Relaxed surfaces of TeS12Cd13 (R-3)

Miller indices refer to the conventional cell with roughly a = 14.0 Å, c = 9.5 Å. A slab's termination, or an adsorbate's site, needn't be the most stable one. Unless it was free, the lattice is the bulk crystal's, which may come from another functional.

A (4-1-32) slab (52 Cd, 48 S and 4 Te atoms), relaxed in r2SCAN+rVV10 with the first 52 atoms held:
104
Lattice="8.6663 0 0 -1.7249 22.5386 0 0 0 22.9041" pbc="T T F"
Cd 6.927 13.824 9.931
S -0.857 11.237 10.036
S 4.3 12.985 10.045
Cd 1.61 20.734 10.038
Cd 0.136 0.08 10.125
S 2.605 0.884 10.057
Cd 5.196 1.895 10.111
S 7.823 2.66 10.09
Cd 1.736 3.49 10.051
S 4.312 4.337 10.093
Cd 6.911 5.23 10.076
S 0.853 6.093 10.075
S 6.112 7.829 10.118
Cd 0.036 8.678 10.064
S 2.602 9.578 10.127
Cd 5.206 10.407 10.082
Cd 1.709 12.136 10.099
S 0.893 14.722 10.088
Cd 3.501 15.585 10.087
S 6.1 16.477 10.071
Cd 0.009 17.324 10.112
S 2.589 18.154 10.073
Cd 5.216 18.919 10.053
S -0.859 19.93 10.106
Te 4.344 21.677 10.082
Cd 3.485 6.99 10.232
Cd 0.858 6.024 12.672
Cd 2.634 0.878 12.805
Cd 7.804 2.607 12.822
S 1.741 3.436 12.777
Cd 4.307 4.336 12.84
S 6.897 5.185 12.786
S 3.49 6.922 12.829
Cd 6.099 7.785 12.828
S 0.032 8.677 12.812
S 5.186 10.354 12.814
Cd 7.813 11.119 12.793
S 1.739 12.13 12.847
Cd 4.207 12.934 12.779
Te 6.941 13.876 12.822
S 3.478 15.622 12.798
S 0.03 17.399 12.831
Cd 2.609 18.229 12.792
S 5.185 19.076 12.833
Cd -0.882 19.968 12.817
S 1.726 20.831 12.816
S 0.044 0.029 12.859
S 5.2 1.778 12.868
Cd 2.607 9.524 12.853
Cd 1.009 14.818 12.866
Cd 6.069 16.634 12.851
Cd 4.358 21.729 12.973
Te 3.437 6.931 6.814
S 5.092 18.749 7.231
S 1.915 21.064 7.154
Cd 4.327 21.881 7.213
S 6.88 22.263 7.206
S 5.382 1.97 7.268
S 1.684 3.222 7.315
S -0.092 8.706 7.337
S 5.22 10.577 7.334
S 1.584 12.004 7.307
S 7.083 14.078 7.275
S 3.378 15.344 7.285
S 0.151 17.591 7.329
Cd 2.473 0.779 7.41
Cd 4.289 4.249 7.434
S 7.005 5.306 7.377
Cd 0.727 6.171 7.427
Cd 7.743 11.31 7.417
Cd 4.134 12.929 7.43
Cd 5.89 16.35 7.417
Cd 2.554 18.413 7.446
Cd 7.813 2.726 7.461
Cd 6.147 7.863 7.484
Cd 2.519 9.65 7.488
Cd 0.85 14.885 7.478
Cd -1.095 19.83 7.452
Cd 1.824 3.364 15.416
Cd 6.863 5.151 15.42
Cd 5.197 10.288 15.443
Cd 1.769 20.668 15.426
Cd 0.209 0.086 15.474
Cd 5.267 1.705 15.487
Cd 3.617 6.844 15.477
S 6.005 7.708 15.527
Cd 0.054 8.765 15.47
Cd 1.871 12.235 15.494
Cd 3.714 15.723 15.452
Cd 0.065 17.14 15.459
Cd 5.395 19.203 15.487
S 2.759 1.01 15.597
S 7.79 2.437 15.57
S 4.436 4.309 15.567
S 2.66 9.792 15.589
S 7.628 11.044 15.636
S 2.468 17.962 15.575
S -0.76 20.208 15.619
S 4.202 21.475 15.629
S 4.405 13.29 15.698
Cd 6.958 13.672 15.691
S 6.193 16.804 15.673
S 0.703 14.488 15.75
Te 0.906 6.083 16.09

A (3-1-21) slab (39 Cd, 36 S and 3 Te atoms), relaxed in r2SCAN+rVV10 with the first 28 atoms held:
78
Lattice="8.6663 0 0 0.8729 14.9911 0 0 0 26.546" pbc="T T F"
S 4.339 4.719 11.114
Cd 1.735 3.912 11.311
S 7.798 3.105 11.507
Cd 5.232 2.209 11.61
S 2.642 1.384 11.818
Cd 8.681 0.58 12.084
S 6.922 14.66 12.094
Cd 4.313 13.811 12.252
S 1.714 12.937 12.431
Cd 7.805 12.097 12.545
S 5.226 11.288 12.736
Cd 2.599 10.54 12.896
S 8.673 9.536 13.028
Cd 6.205 8.758 13.242
Te 3.471 7.823 13.371
Cd 0.737 6.889 13.501
S 6.934 6.111 13.715
Cd 4.343 5.107 13.847
S 1.716 4.359 14.007
Cd 7.803 3.55 14.197
S 5.227 2.71 14.311
Cd 2.628 1.836 14.49
S 8.686 0.987 14.649
Cd 6.054 0.076 14.659
S 4.3 14.263 14.924
Cd 1.709 13.438 15.133
S 7.81 12.542 15.235
Cd 5.206 11.735 15.432
S 5.227 9.374 6.565
S 0.57 8.612 6.948
Cd 2.92 9.175 7.549
Cd 7.352 10.051 7.641
Cd 5.763 7.254 7.78
S 3.279 6.423 7.986
Cd 0.676 6.32 8.148
S 7.088 5.192 8.235
Te 9.357 14.645 8.444
Cd 4.101 4.088 8.59
S 1.623 3.153 8.708
S 5.273 1.871 8.86
Cd 7.755 2.639 8.908
Cd 2.6 0.865 9.243
S 4.403 13.458 9.541
Cd 6.819 14.207 9.461
S 7.652 11.386 9.746
Cd 1.788 12.507 9.81
S 2.632 10.101 9.972
Cd 5.159 10.71 10.223
S 6.03 8.169 10.326
Cd 8.674 9.042 10.504
Cd 3.471 7.162 10.552
S 0.816 6.584 10.772
Cd 6.893 5.652 10.996
S 2.575 10.944 15.481
S 6.045 9.192 15.825
Cd 8.664 10.017 15.892
S 0.877 7.547 16.147
Cd 3.405 8.467 16.283
S 4.269 5.622 16.511
Cd 6.911 6.629 16.52
S 7.894 4.186 16.73
Cd 5.242 3.301 16.928
Cd 1.692 4.986 17.035
S 2.57 2.143 17.19
Cd 8.761 1.702 17.264
Cd 4.227 14.711 17.555
Cd 7.825 12.985 17.867
S 1.659 13.73 17.862
Te 6.202 0.914 17.992
S 5.317 12.42 18.046
Cd 2.557 11.433 18.159
Cd 6.072 9.672 18.491
S 8.581 10.38 18.535
Cd 0.683 7.911 18.849
S 3.533 9.233 18.771
Cd 4.228 6.609 19.087
S 6.657 7.191 19.055
S 1.923 5.838 19.479

A (10-11) slab (52 Cd, 48 S and 4 Te atoms), relaxed in r2SCAN+rVV10 with the first 46 atoms held:
104
Lattice="8.6663 0 0 -3.4707 16.5355 0 0 0 29.3238" pbc="T T F"
Cd 4.334 0.484 11.516
Cd -1.734 8.752 11.516
S 6.937 6.035 11.746
S 0.868 14.303 11.746
Cd 6.941 3.281 11.917
Cd 0.872 11.548 11.917
S 6.91 0.531 12.362
S 0.841 8.799 12.362
Cd 0.837 6.067 12.647
Cd 3.434 14.334 12.647
S 0.866 3.333 12.928
S 3.464 11.601 12.928
Cd 0.843 0.64 13.248
Cd 3.441 8.908 13.248
S 3.427 6.209 13.486
S -2.642 14.477 13.486
Cd 3.334 3.484 13.72
Cd 5.932 11.752 13.72
S 3.451 0.731 14.106
S 6.049 8.999 14.106
Cd 6.054 6.41 14.309
Cd -0.015 14.677 14.309
Te 6.068 3.539 14.662
Te 0 11.807 14.662
Cd 6.083 0.669 15.015
Cd 0.015 8.937 15.015
S 0.02 6.347 15.218
S 2.618 14.615 15.218
Cd 0.136 3.594 15.603
Cd 2.734 11.862 15.603
S 0.044 0.87 15.838
S 2.642 9.137 15.838
Cd 2.628 6.438 16.076
Cd 5.226 14.706 16.076
S 2.605 3.746 16.396
S 5.203 12.014 16.396
Cd 2.634 1.012 16.676
Cd 5.232 9.28 16.676
S 5.227 6.547 16.962
S -0.841 14.815 16.962
Cd 5.196 3.798 17.407
Cd -0.872 12.066 17.407
S 5.2 1.043 17.578
S -0.868 9.311 17.578
Cd -0.864 6.594 17.808
Cd 1.734 14.862 17.808
Te -3.383 16.353 6.941
S 5.514 6.212 7.579
Cd 5.453 13.697 7.681
S 2.928 2.813 7.759
S 5.355 11.103 7.801
Cd 3.361 5.216 8.117
Cd 2.596 0.011 8.178
Cd 5.435 8.611 8.189
S -0.705 13.767 8.469
Cd 5.242 2.584 8.757
Cd -0.867 11.171 8.788
S 5.083 0.034 8.97
S -0.725 8.502 8.995
Cd -1.072 5.809 9.187
Cd 1.754 13.929 9.329
S 7.642 3.156 9.395
S 1.758 11.226 9.48
Cd 7.813 0.226 9.66
S 1.633 5.842 9.86
Cd 1.693 8.573 9.927
S 4.286 14.042 10.094
Cd 1.707 3.023 10.152
Cd 4.328 11.36 10.256
S 4.255 8.502 10.573
S 1.688 0.417 10.725
Cd -1.704 14.175 10.923
Cd 4.324 5.944 11.076
S 4.264 3.343 11.172
S -1.817 11.413 11.274
S -0.78 3.933 18.05
Cd 1.745 9.403 18.248
S 1.805 12.004 18.152
Cd 7.773 1.171 18.401
S 4.381 14.93 18.599
S 1.814 6.844 18.75
Cd 1.741 3.986 19.068
S 1.783 1.305 19.23
Cd 4.361 12.323 19.172
Cd 4.376 6.773 19.397
S 4.435 9.504 19.464
Cd -1.745 15.12 19.664
S 4.311 4.12 19.844
S -1.573 12.19 19.929
Cd 4.315 1.417 19.994
Cd -1.525 9.537 20.137
S 6.793 6.844 20.329
S 0.986 15.312 20.354
Cd 6.935 4.175 20.536
Cd 0.826 12.763 20.567
S 6.774 1.579 20.855
Cd 0.633 6.735 21.135
Cd 3.473 15.335 21.146
Cd 2.707 10.13 21.207
S 0.714 4.243 21.523
Cd 0.616 1.65 21.643
S 3.14 12.533 21.565
S 0.555 9.135 21.745
Te -2.686 15.529 22.383

A (01-12) slab (39 Cd, 36 S and 3 Te atoms), relaxed in r2SCAN+rVV10 with the first 26 atoms held:
78
Lattice="8.6663 0 0 0 13.9727 0 0 0 27.3088" pbc="T T F"
S 7.825 3.772 11.611
Cd 3.441 10.767 11.632
S 6.937 7.536 11.899
Cd 2.734 0.55 12.042
Cd 1.734 4.264 12.301
S 6.049 11.303 12.308
S 5.203 1.102 12.631
Cd 0.837 8.045 12.644
S 4.314 4.809 12.928
Cd 0.015 11.736 13.11
S 3.427 8.613 13.277
Cd 7.794 1.687 13.458
Cd 6.941 5.3 13.516
S 2.642 12.346 13.697
Cd 6.054 9.223 13.864
S 1.755 2.177 14.046
S 0.866 5.885 14.343
Cd 5.232 12.914 14.33
Cd 4.334 2.722 14.673
S 0.02 9.656 14.666
Cd 3.334 6.436 14.931
S 7.798 13.423 15.075
Cd 2.628 10.192 15.342
S 6.91 3.215 15.363
Cd 1.735 0 15.698
Te 6.068 6.986 15.698
S 4.297 5.445 7.03
S 1.322 0.476 7.122
S 2.175 10.343 7.1
Cd 6.146 3.943 7.587
Cd 0.594 12.153 7.773
S 8.614 4.145 7.979
Cd 5.462 7.36 8.015
Cd 4.301 11.162 8.111
S 7.854 7.819 8.326
S 6.815 11.668 8.427
Cd 3.327 0.961 8.484
S 5.831 1.681 8.585
Cd 2.429 4.773 8.593
Cd 8.594 1.741 8.799
Cd 1.706 8.764 9.009
S 4.419 8.952 9.657
Cd 8.077 5.851 9.973
S 3.626 12.852 10.001
Cd 7.104 9.664 10.103
S 2.855 2.876 10.249
Cd 6.115 13.221 10.433
S 1.944 6.511 10.466
Cd 5.388 2.963 10.898
S 0.885 10.147 11.076
Te 0.037 0.143 11.17
Cd 4.371 7.026 11.486
Cd 0.789 3.718 15.86
S 5.22 10.614 16.024
S 4.281 0.624 16.253
Cd 8.66 7.845 16.475
Cd 7.635 11.388 16.796
S 3.201 4.238 16.916
S 2.478 7.949 17.036
Cd 6.757 1.058 17.174
S 1.528 11.848 17.271
Cd 5.721 4.824 17.536
S 0.739 1.765 17.657
Cd 5.151 8.996 18.107
Cd 3.446 1.989 18.315
Cd 2.751 6.026 18.739
S 8.035 9.15 18.717
S 6.975 12.962 18.793
Cd 1.816 9.861 18.887
S 6.055 2.839 19.034
Cd 0.772 13.474 19.198
Cd 8.438 3.412 19.288
S 5.184 6.69 19.379
Cd 4.622 12.494 19.59
Cd 7.635 6.9 19.71
S 3.962 10.153 20.036
S 0.834 5.396 20.244
Te 2.938 0.483 20.621

A (3-1-21) slab (78 Cd, 72 S and 6 Te atoms), relaxed in r2SCAN+rVV10 with the first 54 atoms held:
156
Lattice="15.0165 0 0 -1.0075 17.3033 0 0 0 26.7426" pbc="T T F"
Cd 3.502 7.147 11.311
Cd 2.998 15.798 11.311
S 3.049 1.047 11.507
S 2.545 9.699 11.507
Cd 2.005 3.557 11.61
Cd 1.502 12.209 11.61
S 1.031 6.095 11.818
S 0.528 14.746 11.818
Cd 0.58 0.019 12.084
S 14.534 2.594 12.094
Cd 0.076 8.671 12.084
S 14.03 11.246 12.094
Cd 13.535 5.148 12.252
Cd 13.031 13.8 12.252
S 12.511 7.692 12.431
S 12.007 16.344 12.431
Cd 12.026 1.563 12.545
Cd 11.523 10.215 12.545
S 11.069 4.091 12.736
S 10.565 12.743 12.736
Cd 10.169 6.67 12.896
Cd 9.665 15.322 12.896
S 9.52 0.547 13.028
S 9.016 9.199 13.028
Cd 8.6 2.967 13.242
Cd 8.096 11.618 13.242
Te 7.508 5.642 13.371
Te 7.004 14.293 13.371
Cd 6.417 8.317 13.501
Cd 5.913 16.968 13.501
S 6 2.084 13.715
S 5.497 10.736 13.715
Cd 4.847 4.613 13.847
Cd 4.344 13.265 13.847
S 3.947 7.192 14.007
S 3.444 15.844 14.007
Cd 3.494 1.068 14.197
Cd 2.99 9.72 14.197
S 2.505 3.591 14.311
S 2.002 12.242 14.311
Cd 1.481 6.135 14.49
Cd 0.978 14.786 14.49
S 0.987 0.038 14.649
S 0.483 8.689 14.649
Cd -0.076 2.612 14.659
Cd -0.58 11.264 14.659
S 13.985 5.188 14.924
S 13.481 13.84 14.924
Cd 13.011 7.726 15.133
Cd 12.507 16.378 15.133
S 12.471 1.584 15.235
S 11.967 10.236 15.235
Cd 11.514 4.137 15.432
Cd 11.01 12.788 15.432
S 9.086 4.108 6.559
S 9.177 12.781 7.342
S 8.603 0.13 7.618
Cd 8.664 6.384 7.637
Cd 10.088 2.158 7.659
S 7.937 8.813 7.708
Cd 8.257 15.02 7.688
Cd 7.088 3.219 7.818
Cd 7.154 11.44 7.922
S 6.051 5.641 8.007
S 5.652 14.383 7.975
S 5.036 1.837 8.207
Cd 5.484 8.222 8.299
S 4.687 10.705 8.285
Cd 4.981 16.805 8.252
Te 14.67 0.148 8.546
Te 14.257 8.756 8.526
Cd 3.82 4.687 8.648
Cd 3.49 13.203 8.592
S 2.855 7.252 8.689
S 2.285 15.841 8.698
Cd 2.52 1.011 8.909
S 1.649 3.507 8.886
Cd 2.083 9.729 8.916
S 1.213 12.16 8.87
Cd 0.542 6.106 9.23
Cd 0.096 14.634 9.195
Cd 13.973 2.676 9.459
Cd 13.374 11.224 9.494
S 12.75 13.69 9.536
S 13.21 5.079 9.554
S 11.375 1.76 9.771
Cd 11.996 7.713 9.81
Cd 9.959 12.657 9.844
Cd 11.58 16.12 9.808
S 9.712 6.514 10.023
S 10.931 10.215 9.997
Cd 10.504 4.125 10.229
S 9.219 15.296 10.227
Cd 8.983 0.423 10.333
Cd 8.503 9.179 10.271
S 7.967 3.067 10.381
Cd 6.847 5.577 10.545
Cd 6.357 14.19 10.495
S 7.476 11.745 10.589
Cd 5.532 2.053 10.91
S 6.017 8.144 10.896
S 5.505 16.82 10.883
Cd 5.04 10.734 10.984
S 4.456 4.527 11.223
S 3.94 13.252 11.235
S 10.572 6.683 15.507
S 10.057 15.408 15.52
Cd 9.989 0.579 15.832
Cd 9.472 9.201 15.759
S 8.495 11.791 15.847
S 9.008 3.115 15.859
Cd 8.156 5.745 16.247
S 7.037 8.19 16.154
Cd 7.666 14.358 16.198
Cd 6.537 2.208 16.41
S 6.546 16.868 16.361
S 5.294 4.639 16.515
Cd 6.01 10.756 16.472
Cd 4.009 15.81 16.513
S 3.582 9.72 16.746
S 4.8 13.42 16.719
Cd 2.933 3.814 16.934
Cd 4.553 7.277 16.899
Cd 2.516 12.222 16.932
S 4.145 0.871 16.971
S 1.763 6.244 17.206
Cd 1.139 8.711 17.248
S 1.303 14.856 17.189
Cd 0.54 17.258 17.284
Cd 14.417 5.3 17.547
Cd 13.97 13.829 17.513
Cd 13 1.621 17.833
Cd 12.43 10.206 17.826
S 13.299 7.775 17.872
S 12.864 16.428 17.857
S 12.228 4.094 18.044
S 11.658 12.683 18.054
Cd 10.693 15.247 18.094
Te 0.851 2.483 18.197
Cd 11.022 6.732 18.151
Te 0.255 11.178 18.217
Cd 9.029 11.713 18.444
S 10.484 0.795 18.536
Cd 9.532 3.13 18.49
S 9.826 9.23 18.457
S 8.462 14.294 18.736
S 8.861 5.552 18.767
Cd 7.358 8.495 18.82
Cd 7.425 16.716 18.925
S 6.576 11.122 19.034
Cd 5.432 0.473 19.084
S 6.917 2.502 19.124
Cd 6.255 4.915 19.055
Cd 5.848 13.551 19.106
S 5.336 7.154 19.4
S 5.426 15.826 20.184
